Relaxed surfaces of MgIn2Se2I2 (R-3m)

Miller indices refer to the conventional cell with roughly a = 4.1 Å, c = 45.8 Å. A slab's termination, or an adsorbate's site, needn't be the most stable one. Unless it was free, the lattice is the bulk crystal's, which may come from another functional.

A (0001) slab (2 I, 2 In, 1 Mg and 2 Se atoms), relaxed in r2SCAN+rVV10 with the first 3 atoms held:
7
Lattice="4.0729 0 0 -2.0364 3.5272 0 0 0 26.3542" pbc="T T F"
In 2.036 1.176 11.193
Se 0 2.351 12.432
I 2.036 1.176 15.793
Se 0 0 7.171
In 2.036 1.176 8.408
Mg 0 2.351 17.488
I 0 0 19.185

A (1 0 -1 10) slab (8 I, 8 In, 4 Mg and 8 Se atoms), relaxed in r2SCAN+rVV10:
28
Lattice="4.0729 0 0 0 19.3559 0 0 0 27.8099" pbc="T T F"
Se 0 13.213 7.026
I 2.036 1.978 7.775
In 2.036 13.369 8.509
Mg 0 2.182 9.647
Se 2.036 15.623 9.995
I 0 4.909 10.485
In 2.036 11.471 10.645
In 0 15.204 11.61
I 2.036 1.484 11.677
Se 0 10.576 12.135
Mg 2.036 4.286 12.488
Se 0 17.568 12.837
I 2.036 7.112 13.326
In 0 12.992 13.327
I 0 3.747 14.484
In 2.036 17.223 14.483
Se 2.036 12.646 14.973
Mg 0 6.572 15.322
Se 2.036 0.283 15.675
I 0 9.375 16.133
In 2.036 15.01 16.199
In 0 18.743 17.165
I 2.036 5.949 17.325
Se 0 14.592 17.815
Mg 2.036 8.676 18.163
In 0 16.845 19.3
I 0 8.88 20.035
Se 2.036 17.002 20.784

A (1 0 -1 19) slab (12 I, 12 In, 6 Mg and 12 Se atoms), relaxed in r2SCAN+rVV10 with the first 21 atoms held:
42
Lattice="4.0729 0 0 -2.0364 27.1191 0 0 0 30.2361" pbc="T T F"
Se 0 22.239 12.838
In 0 2.244 12.857
I 0 16.459 12.94
Mg 0 13.561 13.004
I 0 10.663 13.067
Se 0 4.883 13.169
In 0 24.879 13.15
Se 2.036 25.145 14.837
In 2.036 5.149 14.856
I 2.036 19.365 14.94
Mg 2.036 16.467 15.003
I 2.036 13.568 15.067
In 0 0.665 15.15
Se 2.036 7.788 15.169
Se 2.036 0.931 16.837
In 0 8.055 16.856
I 0 22.27 16.94
Mg 0 19.372 17.003
I 0 16.474 17.067
In 2.036 3.57 17.15
Se 0 10.694 17.169
Se 0 23.033 7.162
In 2.036 23.716 8.488
I 0 9.918 9.206
Se 2.036 26.308 9.172
In 0 26.475 10.841
Mg 2.036 10.703 10.921
I 2.036 13.544 10.898
In 2.036 22.596 11.122
Se 2.036 1.993 11.185
Se 0 3.814 18.825
In 2.036 10.34 18.885
I 2.036 25.29 18.911
Mg 2.036 22.378 19.014
I 2.036 19.439 19.076
In 0 6.453 19.165
Se 2.036 6.624 20.832
I 0 22.41 21.109
Mg 0 25.254 21.056
In 2.036 9.217 21.518
Se 0 9.894 22.847
I 2.036 26.05 22.766

A (0 1 -1 11) slab (8 I, 8 In, 4 Mg and 8 Se atoms), relaxed in r2SCAN+rVV10 with the first 9 atoms held:
28
Lattice="4.0729 0 0 2.0364 20.0918 0 0 0 24.8753" pbc="T T F"
In 2.036 9.773 10.514
Se 4.073 8.068 10.617
Se 4.073 13.609 12.204
In 2.036 11.904 12.307
I 4.073 17.695 12.569
Mg 2.036 19.749 12.76
I 2.036 1.712 12.952
In 4.073 7.503 13.214
Se 2.036 5.798 13.316
I 2.036 2.414 7.105
I 2.036 6.363 7.12
Mg 4.073 4.497 7.546
Se 2.036 10.399 7.916
In 4.073 12.074 8.379
Se 2.036 16.008 9.225
In 4.073 14.587 9.708
I 2.036 20.057 9.824
Mg 2.036 1.996 10.04
I 4.073 4.08 10.323
In 4.073 9.708 14.933
Se 2.036 11.396 14.909
Mg 4.073 17.343 15.363
I 2.036 19.431 15.728
In 2.036 4.871 15.841
I 2.036 15.473 15.791
Se 4.073 3.447 16.309
In 2.036 7.415 17.112
Se 4.073 9.088 17.553
